Relaxed point defects in GaN (F-43m)

Each is one defect in a periodic cell, named by the atoms that it adds and removes. Nearby atoms may have rearranged, and its site needn't be the most stable one. Unless it was free, the lattice is the bulk crystal's, which may come from another functional.

One N vacancy (Ga27N26, charge +3), loosely relaxed in r2SCAN:
53
Lattice="-6.7467 0 6.7467 0 6.7467 6.7467 -6.7467 6.7467 0" pbc="T T T"
Ga -2.247 4.496 2.257
Ga -0.208 2.456 2.456
Ga -4.287 6.536 2.455
N -3.374 3.368 3.363
N -5.641 5.623 3.368
N -7.867 7.848 3.369
Ga -2.247 2.259 4.492
Ga -4.482 4.496 4.491
Ga -0.011 4.496 4.491
Ga -6.742 6.748 4.525
Ga -2.247 6.734 4.491
Ga -4.499 8.992 4.525
N -5.643 3.374 5.617
N -7.872 5.618 5.614
N -3.374 5.624 5.618
N -10.116 7.845 5.617
N -5.62 7.87 5.619
N -7.866 10.116 5.619
Ga -4.282 2.461 6.527
Ga -0.211 6.533 6.528
Ga -6.742 4.529 6.742
Ga -2.248 4.495 6.731
Ga -8.961 6.747 6.743
Ga -4.504 6.753 6.749
Ga -2.28 8.993 6.742
Ga -4.5 11.21 6.742
Ga -6.736 8.985 6.75
N -7.865 3.368 7.843
N -10.122 5.623 7.843
N -5.62 5.621 7.865
N -7.87 7.87 7.867
N -3.37 7.87 7.865
N -10.12 10.117 7.887
N -5.621 10.118 7.866
N -7.869 12.367 7.885
Ga -4.498 4.528 8.987
Ga -2.279 6.746 8.987
Ga -6.735 6.755 8.979
Ga -8.963 8.993 8.988
Ga -4.506 8.983 8.979
Ga -6.744 11.212 8.987
N -7.867 5.624 10.11
N -10.123 7.891 10.114
N -5.621 7.87 10.116
N -12.347 10.116 10.115
N -7.872 10.121 10.116
N -10.116 12.365 10.116
Ga -4.499 6.747 11.207
Ga -6.744 8.993 11.207
Ga -8.994 11.243 11.235
N -7.872 7.893 12.365
N -10.116 10.122 12.361
N -12.345 12.365 12.364

One N vacancy (Ga27N26, charge -3), loosely relaxed in r2SCAN:
53
Lattice="-6.7467 0 6.7467 0 6.7467 6.7467 -6.7467 6.7467 0" pbc="T T T"
Ga -2.204 0.027 2.233
Ga -6.736 4.53 2.239
Ga -4.709 6.842 2.171
Ga -4.487 2.262 2.252
N -3.365 3.379 3.383
N -5.648 5.579 3.432
N -7.874 7.887 3.387
Ga -4.495 4.503 4.498
Ga -11.225 6.742 4.492
Ga -6.76 6.745 4.489
Ga -2.249 6.747 4.501
Ga -8.991 8.992 4.501
Ga -6.745 11.236 4.498
N -5.658 3.429 5.554
N -7.89 5.622 5.63
N -3.369 5.619 5.636
N -10.107 7.879 5.606
N -5.62 7.869 5.632
N -7.872 10.12 5.637
Ga -4.798 2.073 6.742
Ga -4.497 6.745 6.75
Ga -13.188 6.921 6.745
Ga -6.744 8.993 6.75
Ga -8.951 2.252 6.755
Ga -11.227 4.524 6.751
Ga -6.761 4.469 6.751
Ga -9.037 6.741 6.754
Ga -8.994 11.243 6.761
N -10.17 10.06 7.836
N -7.819 12.426 7.837
N -7.863 3.37 7.895
N -10.125 5.623 7.895
N -5.623 5.619 7.869
N -7.867 7.86 7.869
N -3.374 7.879 7.868
N -5.617 10.12 7.869
Ga -13.28 8.896 8.918
Ga -8.994 4.497 8.969
Ga -6.754 6.731 8.998
Ga -9.037 8.966 8.978
Ga -11.253 11.209 8.986
N -7.875 5.613 10.13
N -10.114 7.852 10.132
N -5.621 7.87 10.103
N -7.892 10.116 10.076
N -10.097 12.37 10.077
N -12.34 10.159 10.179
Ga -11.228 8.993 11.235
Ga -6.763 8.997 11.238
Ga -8.994 11.243 11.23
N -12.33 12.311 12.302
N -7.88 7.862 12.354
N -10.099 10.117 12.376

One N vacancy (Ga27N26, charge +1), loosely relaxed in r2SCAN:
53
Lattice="-6.7467 0 6.7467 0 6.7467 6.7467 -6.7467 6.7467 0" pbc="T T T"
Ga -0.032 2.279 2.273
Ga -2.248 4.497 2.252
Ga -4.465 6.715 2.27
N -3.374 3.369 3.364
N -5.627 5.625 3.362
N -7.865 7.859 3.362
Ga -2.25 2.259 4.491
Ga -4.483 4.494 4.491
Ga -0.012 4.5 4.491
Ga -6.743 6.744 4.503
Ga -2.245 6.735 4.491
Ga -4.498 8.995 4.503
N -5.625 3.366 5.624
N -7.87 5.619 5.615
N -3.373 5.624 5.617
N -10.124 7.861 5.623
N -5.621 7.87 5.616
N -7.868 10.116 5.617
Ga -4.479 2.261 6.726
Ga -6.744 4.505 6.741
Ga -2.247 4.497 6.725
Ga -8.984 6.744 6.742
Ga -4.499 6.748 6.741
Ga -0.013 6.731 6.727
Ga -6.742 8.991 6.741
Ga -2.257 8.995 6.742
Ga -4.497 11.233 6.741
N -7.866 3.368 7.859
N -10.123 5.624 7.859
N -5.621 5.622 7.864
N -7.869 7.87 7.864
N -3.372 7.869 7.864
N -10.124 10.113 7.874
N -5.621 10.117 7.864
N -7.864 12.372 7.874
Ga -4.499 4.51 8.987
Ga -6.741 6.75 8.984
Ga -2.263 6.745 8.987
Ga -8.979 8.994 8.987
Ga -4.5 8.989 8.984
Ga -6.743 11.228 8.988
N -7.868 5.624 10.111
N -10.124 7.88 10.108
N -5.621 7.87 10.113
N -12.361 10.114 10.109
N -7.869 10.119 10.117
N -10.118 12.366 10.116
Ga -4.499 6.745 11.227
Ga -6.742 8.994 11.228
Ga -8.994 11.243 11.237
N -7.863 7.877 12.371
N -10.117 10.12 12.362
N -12.362 12.373 12.37

One N vacancy (Ga27N26, charge -1), loosely relaxed in r2SCAN:
53
Lattice="-6.7467 0 6.7467 0 6.7467 6.7467 -6.7467 6.7467 0" pbc="T T T"
Ga -6.545 6.655 0.165
Ga -4.637 6.627 2.056
Ga -2.219 0.028 2.24
Ga -4.49 2.245 2.248
Ga -2.247 4.496 2.258
N -7.803 7.934 3.297
N -3.372 3.368 3.38
N -5.642 5.577 3.391
Ga -6.739 2.231 4.521
Ga -4.49 4.502 4.495
Ga -0.004 4.49 4.496
Ga -11.249 6.763 4.522
Ga -6.741 6.767 4.451
Ga -9 8.991 4.501
N -5.655 3.428 5.588
N -3.366 5.627 5.625
N -7.896 5.672 5.583
N -5.62 7.869 5.61
N -7.874 10.112 5.625
N -10.204 7.927 5.696
Ga -8.954 2.237 6.743
Ga -6.775 4.545 6.718
Ga -2.247 4.496 6.742
Ga -9.035 6.756 6.744
Ga -4.492 6.757 6.738
Ga -6.748 8.981 6.738
Ga -4.698 2.34 6.913
N -7.913 3.447 7.835
N -10.076 5.545 7.835
N -5.62 5.64 7.864
N -7.876 7.862 7.865
N -3.365 7.877 7.864
N -10.102 10.147 7.899
N -5.621 10.099 7.864
N -7.885 12.339 7.898
Ga -6.605 2.367 8.803
Ga -4.485 4.538 9.012
Ga -6.75 6.747 8.995
Ga -9.022 8.964 8.987
Ga -6.756 11.202 9.011
N -10.184 7.805 10.044
N -7.869 5.625 10.127
N -5.62 7.87 10.117
N -7.889 10.072 10.13
N -12.345 10.162 10.139
N -10.098 12.415 10.131
Ga -8.987 6.748 11.247
Ga -11.247 8.972 11.198
Ga -8.994 11.243 11.23
N -10.094 10.067 12.33
N -12.334 12.313 12.336
N -7.784 7.813 12.442
Ga -11.214 11.195 13.465

One N vacancy (Ga27N26, charge +2, atomic moments summing to 0.5 μB), loosely relaxed in r2SCAN:
53
Lattice="-6.7467 0 6.7467 0 6.7467 6.7467 -6.7467 6.7467 0" pbc="T T T"
Ga -2.247 4.496 2.261
Ga -0.118 2.367 2.362
Ga -4.377 6.626 2.362
N -3.374 3.368 3.365
N -5.634 5.622 3.367
N -7.867 7.854 3.367
Ga -2.249 2.261 4.494
Ga -4.48 4.494 4.494
Ga -0.014 4.499 4.494
Ga -6.742 6.746 4.515
Ga -2.245 6.731 4.494
Ga -4.499 8.993 4.515
N -5.637 3.372 5.618
N -7.872 5.619 5.613
N -3.373 5.623 5.619
N -10.118 7.851 5.618
N -5.62 7.869 5.618
N -7.867 10.116 5.619
Ga -4.387 2.355 6.631
Ga -0.108 6.637 6.632
Ga -6.743 4.519 6.74
Ga -2.247 4.496 6.726
Ga -8.971 6.746 6.741
Ga -4.501 6.751 6.745
Ga -6.74 8.988 6.746
Ga -2.271 8.994 6.74
Ga -4.498 11.22 6.74
N -7.869 3.372 7.848
N -10.119 5.62 7.849
N -5.621 5.622 7.865
N -7.869 7.87 7.865
N -3.372 7.87 7.865
N -10.12 10.118 7.88
N -5.621 10.117 7.865
N -7.868 12.368 7.881
Ga -4.498 4.52 8.987
Ga -2.271 6.746 8.987
Ga -6.738 6.752 8.982
Ga -8.97 8.993 8.987
Ga -4.503 8.987 8.982
Ga -6.743 11.219 8.987
N -7.866 5.624 10.112
N -10.121 7.885 10.114
N -5.621 7.87 10.114
N -12.353 10.117 10.114
N -7.872 10.121 10.115
N -10.117 12.366 10.115
Ga -4.498 6.746 11.215
Ga -6.744 8.994 11.215
Ga -8.994 11.243 11.235
N -7.87 7.888 12.364
N -10.117 10.121 12.36
N -12.351 12.367 12.365

One N vacancy (Ga27N26, charge -2, atomic moments summing to 0.6 μB), loosely relaxed in r2SCAN:
53
Lattice="-6.7467 0 6.7467 0 6.7467 6.7467 -6.7467 6.7467 0" pbc="T T T"
Ga -4.487 2.258 2.241
Ga -6.733 4.532 2.233
Ga -8.957 6.762 2.231
Ga -4.681 6.904 2.266
N -3.367 3.376 3.373
N -5.644 5.589 3.426
N -7.894 7.857 3.412
Ga -2.247 2.252 4.495
Ga -4.491 4.498 4.494
Ga -0.003 4.494 4.494
Ga -6.762 6.733 4.513
Ga -2.247 6.74 4.495
N -5.647 3.405 5.565
N -7.889 5.606 5.649
N -3.368 5.617 5.631
N -10.095 7.854 5.58
N -5.62 7.869 5.635
N -7.873 10.121 5.631
Ga -6.52 0.195 6.677
Ga -4.721 2.052 6.677
Ga -4.494 6.742 6.748
Ga -6.747 8.997 6.748
Ga -8.955 2.252 6.758
Ga -11.237 4.535 6.758
Ga -6.751 4.458 6.757
Ga -9.034 6.741 6.759
Ga -8.993 11.243 6.755
N -10.189 10.046 7.822
N -7.799 12.44 7.822
N -7.826 3.329 7.914
N -5.622 5.615 7.866
N -10.163 5.665 7.914
N -7.872 7.866 7.866
N -3.369 7.873 7.865
N -5.619 10.123 7.866
Ga -8.994 4.497 8.969
Ga -6.753 6.734 8.988
Ga -13.308 8.836 9.012
Ga -9.031 8.977 8.977
Ga -11.256 11.207 8.98
N -7.873 5.616 10.119
N -5.62 7.87 10.094
N -7.889 10.133 10.07
N -10.099 12.353 10.069
N -10.094 7.883 10.159
N -12.344 10.15 10.172
Ga -6.762 9.008 11.211
Ga -8.994 11.243 11.236
Ga -11.225 13.477 11.212
Ga -11.226 9.007 11.26
N -7.893 7.885 12.327
N -12.341 12.334 12.312
N -10.1 10.134 12.396

One Ga vacancy (Ga26N27, charge -3), loosely relaxed in r2SCAN:
53
Lattice="-6.7467 0 6.7467 0 6.7467 6.7467 -6.7467 6.7467 0" pbc="T T T"
N -3.378 3.371 3.369
N -5.621 5.617 3.374
N -7.878 7.874 3.374
Ga -2.249 2.245 4.494
Ga -4.504 4.498 4.494
Ga -6.75 6.745 4.479
N -5.617 3.375 5.616
N -7.872 5.623 5.626
N -3.381 5.612 5.616
N -10.119 7.878 5.615
N -5.628 7.867 5.625
N -7.883 10.115 5.615
Ga -6.748 4.476 6.745
Ga -9.017 6.747 6.745
Ga -4.484 6.743 6.745
Ga -6.753 9.013 6.745
Ga -11.282 8.958 6.775
Ga -8.962 11.28 6.775
N -7.877 3.373 7.875
N -10.121 5.617 7.875
N -5.626 5.62 7.871
N -12.313 7.928 7.923
N -7.874 7.869 7.872
N -3.379 7.872 7.875
N -10.122 10.119 7.862
N -5.623 10.117 7.875
N -7.932 12.311 7.922
Ga -8.996 4.498 8.986
Ga -6.75 6.744 9.012
Ga -11.284 6.778 8.956
Ga -13.464 8.956 8.955
Ga -9.009 9.006 9.01
Ga -4.504 8.991 8.985
Ga -11.236 11.232 9.01
Ga -6.782 11.282 8.954
Ga -8.961 13.461 8.955
N -7.882 5.614 10.114
N -10.121 7.857 10.125
N -5.619 7.876 10.114
N -12.384 10.12 10.125
N -7.86 10.118 10.124
N -10.123 12.38 10.124
Ga -11.235 9.007 11.236
Ga -9.01 11.23 11.235
Ga -8.959 6.773 11.282
Ga -6.778 8.953 11.283
Ga -13.468 11.284 11.282
Ga -11.287 13.464 11.281
N -7.921 7.915 12.315
N -12.325 12.322 12.314
N -10.123 10.118 12.385
Ga -8.956 8.95 13.46
Ga -11.29 11.286 13.459

One Ga vacancy (Ga26N27, charge -2, atomic moments summing to 0.7 μB), loosely relaxed in r2SCAN:
53
Lattice="-6.7467 0 6.7467 0 6.7467 6.7467 -6.7467 6.7467 0" pbc="T T T"
Ga -4.507 6.741 2.232
N -3.377 3.371 3.368
N -5.621 5.616 3.376
N -7.878 7.874 3.376
Ga -2.254 2.249 4.495
Ga -4.5 4.495 4.495
Ga -6.75 6.745 4.487
N -5.624 3.375 5.61
N -7.875 5.62 5.619
N -3.379 5.621 5.609
N -10.121 7.87 5.61
N -5.626 7.87 5.618
N -7.875 10.115 5.609
Ga -4.527 2.222 6.731
Ga -6.753 4.483 6.742
Ga -2.225 4.523 6.728
Ga -9.013 6.742 6.742
Ga -4.489 6.748 6.741
Ga -6.748 9.006 6.741
N -7.882 3.375 7.87
N -10.12 5.612 7.87
N -5.627 5.622 7.865
N -7.874 7.868 7.865
N -3.381 7.878 7.868
N -10.122 10.12 7.861
N -5.617 10.114 7.868
N -12.282 7.96 7.97
N -7.963 12.278 7.97
Ga -6.753 2.243 8.98
Ga -8.996 4.499 8.989
Ga -6.751 6.745 9.009
Ga -2.245 6.753 8.977
Ga -8.999 8.995 9.008
Ga -4.505 8.99 8.988
Ga -11.247 11.243 9.008
Ga -6.744 11.247 8.979
N -7.881 5.614 10.113
N -10.125 7.86 10.117
N -5.62 7.875 10.113
N -12.38 10.117 10.117
N -7.865 10.121 10.116
N -10.12 12.377 10.116
Ga -11.232 9.01 11.239
Ga -9.014 11.227 11.239
Ga -8.947 6.777 11.28
Ga -6.782 8.944 11.279
Ga -13.464 11.292 11.278
Ga -11.298 13.461 11.28
N -7.909 7.906 12.333
N -12.336 12.33 12.332
N -10.122 10.118 12.383
Ga -8.959 8.955 13.453
Ga -11.286 11.281 13.453

One interstitial N atom (Ga27N28, charge +1, atomic moments summing to 1.5 μB), loosely relaxed in r2SCAN:
55
Lattice="-6.7467 0 6.7467 0 6.7467 6.7467 -6.7467 6.7467 0" pbc="T T T"
Ga -0.137 2.069 2.126
Ga -4.481 2.27 2.271
Ga -6.726 4.516 2.272
Ga -2.238 4.514 2.275
Ga -8.976 6.768 2.26
N -3.351 3.39 3.396
N -5.603 5.643 3.396
N -7.89 7.84 3.408
Ga -6.727 2.273 4.515
Ga -8.978 4.52 4.511
Ga -4.48 4.513 4.516
Ga -6.74 6.74 4.529
Ga -11.213 6.795 4.529
Ga -8.975 9.015 4.512
Ga -0.107 4.725 4.664
Ga -4.351 8.806 4.661
N -5.604 3.393 5.646
N -3.347 5.633 5.648
N -7.833 10.145 5.632
N -7.864 5.624 5.655
N -5.619 7.836 5.691
N -10.089 7.91 5.656
Ga -8.986 2.282 6.76
Ga -11.234 4.518 6.773
Ga -6.724 4.515 6.762
Ga -13.485 6.775 6.772
Ga -8.977 6.766 6.768
Ga -4.469 6.756 6.772
Ga -11.229 9.019 6.763
Ga -6.721 9.013 6.773
Ga -8.968 11.251 6.764
N -7.853 3.39 7.895
N -10.093 5.627 7.886
N -5.619 5.674 7.865
N -12.335 7.858 7.863
N -7.861 7.904 7.886
N -3.353 7.896 7.886
N -10.102 10.144 7.898
N -5.604 10.139 7.892
N -7.854 12.384 7.888
Ga -4.324 4.718 8.878
Ga -11.219 6.744 9.006
Ga -6.734 6.789 9.006
Ga -8.969 9.018 9.021
N -7.883 5.677 10.125
N -10.068 7.853 10.125
N -5.604 7.89 10.142
N -7.856 10.142 10.142
N -12.423 9.497 10.183
N -12.265 10.779 10.201
N -10.06 12.443 10.155
Ga -8.977 6.764 11.274
N -7.86 7.898 12.392
N -10.121 10.135 12.376
N -12.334 12.445 12.438

One interstitial N atom (Ga27N28, charge +3), loosely relaxed in r2SCAN:
55
Lattice="-6.7467 0 6.7467 0 6.7467 6.7467 -6.7467 6.7467 0" pbc="T T T"
Ga -2.253 4.501 2.273
Ga -0.258 2.526 2.509
Ga -4.255 6.482 2.499
N -3.368 3.369 3.381
N -5.642 5.598 3.395
N -7.871 7.86 3.371
Ga -4.483 4.495 4.501
Ga -0.017 4.503 4.509
Ga -6.746 6.754 4.527
Ga -8.996 8.978 4.502
Ga -4.502 8.985 4.528
N -5.649 3.394 5.601
N -7.881 5.625 5.611
N -3.372 5.623 5.621
N -10.126 7.858 5.622
N -5.622 7.867 5.626
N -7.874 10.113 5.621
Ga -4.257 2.513 6.497
Ga -0.235 6.49 6.508
Ga -6.749 4.545 6.739
Ga -2.247 4.497 6.739
Ga -8.964 6.756 6.741
Ga -2.284 8.984 6.742
Ga -4.498 11.196 6.741
Ga -4.504 6.75 6.752
Ga -6.74 8.984 6.752
N -7.894 3.396 7.847
N -10.104 5.603 7.848
N -5.626 5.623 7.87
N -12.405 7.309 7.909
N -7.87 7.867 7.869
N -3.376 7.87 7.869
N -12.359 8.465 7.888
N -10.106 10.138 7.881
N -5.62 10.113 7.87
N -7.886 12.345 7.881
Ga -4.495 4.537 8.988
Ga -2.274 6.748 8.982
Ga -6.744 6.751 8.987
Ga -8.971 8.99 8.982
Ga -4.503 8.985 8.987
Ga -6.75 11.202 8.988
N -7.878 5.624 10.129
N -10.122 7.88 10.121
N -5.624 7.869 10.113
N -12.351 10.144 10.145
N -7.88 10.114 10.116
N -10.113 12.371 10.116
Ga -4.499 6.75 11.203
Ga -6.748 8.99 11.203
Ga -8.997 11.242 11.233
Ga -8.997 6.76 11.25
N -7.867 7.883 12.37
N -10.115 10.115 12.359
N -12.343 12.351 12.354

One interstitial N atom (Ga27N28, charge -1), loosely relaxed in r2SCAN:
55
Lattice="-6.7467 0 6.7467 0 6.7467 6.7467 -6.7467 6.7467 0" pbc="T T T"
Ga -2.14 0.108 2.144
Ga -2.26 4.466 2.272
Ga -4.53 6.736 2.271
Ga -6.768 8.975 2.251
N -3.39 3.337 3.393
N -5.658 5.606 3.393
N -7.822 7.921 3.386
N -9.596 6.142 3.626
Ga -9.027 4.491 4.542
Ga -4.524 4.471 4.5
Ga -6.805 6.729 4.519
Ga -2.267 6.729 4.501
Ga -9.015 8.934 4.518
Ga -4.522 9.013 4.52
Ga -6.732 11.219 4.52
N -5.648 3.347 5.631
N -3.396 5.6 5.62
N -5.647 7.854 5.64
N -7.891 10.093 5.64
N -7.866 5.599 5.705
N -10.146 7.872 5.704
Ga -2.268 4.473 6.739
Ga -4.523 6.728 6.739
Ga -6.774 4.472 6.753
Ga -9.012 6.729 6.783
Ga -11.27 8.967 6.753
Ga -6.769 8.974 6.769
Ga -2.267 8.982 6.753
Ga -4.523 11.22 6.782
Ga -6.763 13.476 6.753
N -5.658 5.604 7.845
N -3.399 7.862 7.844
N -10.139 10.087 7.846
N -7.88 12.344 7.844
N -7.889 3.348 7.882
N -10.141 5.601 7.916
N -12.395 7.854 7.882
N -7.886 7.857 7.916
N -5.65 10.092 7.914
Ga -4.649 4.35 8.892
Ga -6.747 6.714 9.014
Ga -9.029 8.995 9.013
Ga -4.509 8.953 9.012
Ga -6.79 11.234 9.012
N -7.879 5.595 10.141
N -5.631 7.838 10.147
N -10.147 7.864 10.141
N -12.46 10.029 10.134
N -7.906 10.111 10.146
N -10.686 11.812 10.373
Ga -6.77 8.974 11.243
Ga -11.257 13.459 11.29
N -7.89 7.853 12.378
N -10.137 10.077 12.45
N -12.418 12.349 12.452

One interstitial N atom (Ga27N28, charge -3), loosely relaxed in r2SCAN:
55
Lattice="-6.7467 0 6.7467 0 6.7467 6.7467 -6.7467 6.7467 0" pbc="T T T"
Ga -2.246 2.245 0.03
Ga -4.499 4.497 0.03
Ga -2.24 0.03 2.246
Ga -0.033 2.24 2.246
Ga -6.714 4.503 2.248
Ga -4.506 6.714 2.246
N -3.372 3.371 3.377
N -5.628 5.626 3.38
N -7.865 7.863 3.38
Ga -4.495 0.024 4.499
Ga -6.72 2.251 4.497
Ga -4.506 4.507 4.508
Ga -0.027 4.492 4.498
Ga -6.746 6.745 4.511
Ga -2.251 6.719 4.498
Ga -8.985 8.982 4.509
N -5.627 3.373 5.63
N -7.877 5.613 5.623
N -3.374 5.627 5.631
N -10.119 7.863 5.632
N -5.615 7.877 5.622
N -7.866 10.117 5.631
Ga -4.501 2.244 6.719
Ga -2.245 4.499 6.719
Ga -6.744 4.503 6.753
Ga -8.987 6.747 6.753
Ga -4.505 6.743 6.753
Ga -6.748 8.987 6.754
N -10.119 10.118 7.639
N -7.867 3.372 7.869
N -10.12 5.626 7.869
N -5.607 5.605 7.892
N -12.378 7.861 7.863
N -7.886 7.885 7.892
N -3.372 7.863 7.868
N -5.626 10.117 7.87
N -7.861 12.375 7.863
Ga -8.986 4.507 8.987
Ga -6.747 6.745 8.991
Ga -4.506 8.983 8.988
Ga -9.073 9.068 9.064
Ga -11.171 11.169 9.064
N -7.865 5.627 10.124
N -10.131 7.633 10.119
N -5.628 7.864 10.124
N -12.605 10.108 10.117
N -10.123 10.118 10.133
N -7.64 10.13 10.119
N -10.109 12.605 10.118
Ga -11.179 9.058 11.178
Ga -9.063 11.177 11.177
N -7.868 7.868 12.371
N -12.37 12.367 12.371
N -10.119 10.118 12.613
Ga -6.746 6.744 13.483

One interstitial N atom (Ga27N28, charge +2, atomic moments summing to 0.8 μB), loosely relaxed in r2SCAN:
55
Lattice="-6.7467 0 6.7467 0 6.7467 6.7467 -6.7467 6.7467 0" pbc="T T T"
Ga -2.251 4.499 2.26
Ga -0.215 2.49 2.411
Ga -4.291 6.51 2.408
N -3.372 3.367 3.377
N -5.632 5.594 3.385
N -7.869 7.873 3.355
Ga -4.506 0.01 4.494
Ga -4.483 4.494 4.497
Ga -0.017 4.503 4.5
Ga -6.742 6.756 4.497
Ga -8.995 8.984 4.495
Ga -4.506 8.984 4.497
N -5.633 3.394 5.614
N -7.872 5.633 5.602
N -3.374 5.626 5.614
N -10.12 7.874 5.637
N -5.624 7.87 5.61
N -7.873 10.115 5.613
Ga -4.28 2.487 6.584
Ga -0.216 6.514 6.592
Ga -6.753 4.537 6.74
Ga -2.249 4.498 6.732
Ga -8.964 6.75 6.745
Ga -4.507 6.75 6.74
Ga -6.741 8.99 6.741
Ga -2.284 8.99 6.746
Ga -4.494 11.203 6.742
N -7.92 3.417 7.839
N -10.077 5.579 7.839
N -5.624 5.627 7.87
N -12.407 7.27 7.907
N -7.863 7.872 7.87
N -3.384 7.867 7.87
N -12.338 8.481 7.888
N -5.623 10.112 7.871
N -10.074 10.17 7.895
N -7.919 12.317 7.897
Ga -4.491 4.538 8.995
Ga -2.279 6.745 8.99
Ga -6.741 6.753 8.994
Ga -8.968 8.995 8.988
Ga -4.507 8.986 8.995
Ga -6.756 11.202 8.996
N -7.876 5.627 10.125
N -10.124 7.869 10.101
N -5.624 7.869 10.13
N -12.362 10.146 10.13
N -7.872 10.105 10.138
N -10.124 12.381 10.139
Ga -8.999 6.759 11.242
Ga -6.743 8.983 11.24
Ga -8.998 11.243 11.239
N -10.123 10.108 12.349
N -7.874 7.868 12.385
N -12.361 12.348 12.366

One interstitial N atom (Ga27N28, charge -2, atomic moments summing to 0.8 μB), loosely relaxed in r2SCAN:
55
Lattice="-6.7467 0 6.7467 0 6.7467 6.7467 -6.7467 6.7467 0" pbc="T T T"
Ga -2.241 2.239 0.046
Ga -4.505 4.504 0.046
Ga -8.978 6.76 2.25
Ga -0.02 2.23 2.25
Ga -6.726 4.512 2.251
Ga -4.514 6.73 2.25
N -3.373 3.371 3.381
N -5.628 5.629 3.382
N -7.865 7.86 3.382
Ga -4.493 0.006 4.494
Ga -6.734 2.253 4.493
Ga -4.506 4.506 4.506
Ga -0.013 4.49 4.494
Ga -6.746 6.745 4.519
Ga -2.254 6.737 4.494
Ga -8.986 8.982 4.506
N -5.636 3.375 5.618
N -7.877 5.614 5.636
N -3.376 5.637 5.618
N -10.118 7.852 5.619
N -5.616 7.877 5.636
N -7.858 10.115 5.619
Ga -4.507 2.238 6.697
Ga -2.24 4.506 6.697
Ga -6.743 4.496 6.757
Ga -8.994 6.748 6.757
Ga -4.499 6.741 6.756
Ga -6.75 8.993 6.757
N -10.12 10.119 7.62
N -7.862 3.371 7.884
N -10.121 5.632 7.885
N -5.611 5.608 7.888
N -12.377 7.863 7.857
N -7.883 7.882 7.888
N -3.372 7.858 7.884
N -5.631 10.118 7.884
N -7.863 12.373 7.857
Ga -8.99 4.503 8.997
Ga -6.747 6.745 8.991
Ga -4.503 8.985 8.996
Ga -9.057 9.059 9.008
Ga -11.184 11.179 9.008
N -7.868 5.627 10.126
N -10.146 7.705 10.125
N -5.626 7.863 10.126
N -12.539 10.091 10.125
N -10.121 10.119 10.091
N -7.702 10.146 10.125
N -10.093 12.532 10.125
Ga -11.191 9.051 11.241
Ga -9.048 11.187 11.24
N -7.874 7.874 12.37
N -12.366 12.362 12.37
N -10.119 10.118 12.595
Ga -6.746 6.745 13.477

One interstitial Ga atom (Ga28N27, charge +3), loosely relaxed in r2SCAN:
55
Lattice="-6.7467 0 6.7467 0 6.7467 6.7467 -6.7467 6.7467 0" pbc="T T T"
Ga -0.018 0.017 0.024
Ga -2.216 2.215 0.02
Ga -4.49 4.488 0.234
Ga -2.215 0.014 2.221
Ga -4.479 2.243 2.246
Ga -0.014 2.215 2.222
Ga -6.73 4.492 2.247
Ga -2.244 4.478 2.246
Ga -4.494 6.728 2.247
N -3.362 3.361 3.367
N -5.611 5.609 3.368
N -7.86 7.859 3.374
Ga -4.491 0.231 4.488
Ga -6.731 2.242 4.498
Ga -2.242 2.241 4.484
Ga -8.745 4.485 4.488
Ga -4.486 4.485 4.491
Ga -0.234 4.491 4.489
Ga -6.731 6.729 4.484
Ga -2.243 6.729 4.498
Ga -4.485 8.741 4.488
N -5.613 3.361 5.617
N -7.835 5.634 5.64
N -3.362 5.61 5.617
N -5.635 7.833 5.64
N -10.086 7.884 5.64
N -7.885 10.084 5.64
Ga -4.494 2.241 6.734
Ga -6.733 4.479 6.734
Ga -2.242 4.492 6.734
Ga -8.974 6.745 6.748
Ga -4.48 6.731 6.734
Ga -6.745 8.972 6.748
N -5.64 5.639 7.835
N -10.083 10.082 7.837
N -7.86 3.367 7.867
N -10.084 5.635 7.89
N -12.352 7.861 7.869
N -7.862 7.861 7.86
N -3.369 7.859 7.867
N -5.636 10.083 7.89
N -7.863 12.351 7.869
Ga -4.488 4.488 8.744
Ga -6.749 6.749 8.971
Ga -8.974 8.972 8.975
N -7.888 5.64 10.085
N -10.082 7.831 10.087
N -5.641 7.888 10.085
N -12.334 10.134 10.139
N -7.834 10.08 10.087
N -10.137 12.333 10.14
Ga -11.237 11.233 11.242
N -10.132 10.13 12.342
N -12.34 12.339 12.345
N -7.863 7.861 12.357

One interstitial Ga atom (Ga28N27, charge +1), loosely relaxed in r2SCAN:
55
Lattice="-6.7467 0 6.7467 0 6.7467 6.7467 -6.7467 6.7467 0" pbc="T T T"
Ga -0.018 0.014 0.009
Ga -2.236 2.233 0.009
Ga -4.499 4.498 0.226
Ga -2.213 0.035 2.214
Ga -4.484 2.244 2.249
Ga -0.039 2.212 2.213
Ga -6.753 4.51 2.249
Ga -2.246 4.483 2.249
Ga -4.515 6.749 2.25
N -3.373 3.371 3.375
N -5.626 5.622 3.375
N -7.872 7.87 3.377
Ga -4.479 0.211 4.494
Ga -2.248 2.246 4.487
Ga -6.743 2.254 4.507
Ga -8.785 4.518 4.495
Ga -4.499 4.497 4.493
Ga -0.213 4.477 4.493
Ga -6.75 6.748 4.488
Ga -2.256 6.739 4.506
Ga -4.519 8.785 4.493
N -5.621 3.375 5.623
N -3.377 5.618 5.623
N -7.837 5.65 5.66
N -5.65 7.835 5.659
N -10.094 7.905 5.66
N -7.906 10.091 5.659
Ga -4.507 2.256 6.748
Ga -6.74 4.49 6.748
Ga -2.258 4.503 6.748
Ga -4.491 6.737 6.748
Ga -8.986 6.757 6.764
Ga -6.758 8.984 6.764
N -7.877 3.374 7.859
N -10.095 5.649 7.912
N -5.641 5.64 7.854
N -12.369 7.866 7.859
N -7.872 7.871 7.891
N -3.376 7.874 7.86
N -10.104 10.101 7.855
N -5.649 10.092 7.911
N -7.869 12.366 7.859
Ga -4.499 4.497 8.818
Ga -6.748 6.748 8.999
Ga -8.996 8.993 8.999
N -7.901 5.642 10.106
N -10.103 7.84 10.107
N -5.642 7.901 10.106
N -12.417 10.072 10.131
N -7.844 10.099 10.107
N -10.074 12.414 10.133
Ga -11.247 11.245 11.214
N -7.873 7.87 12.36
N -10.138 10.138 12.387
N -12.354 12.352 12.388
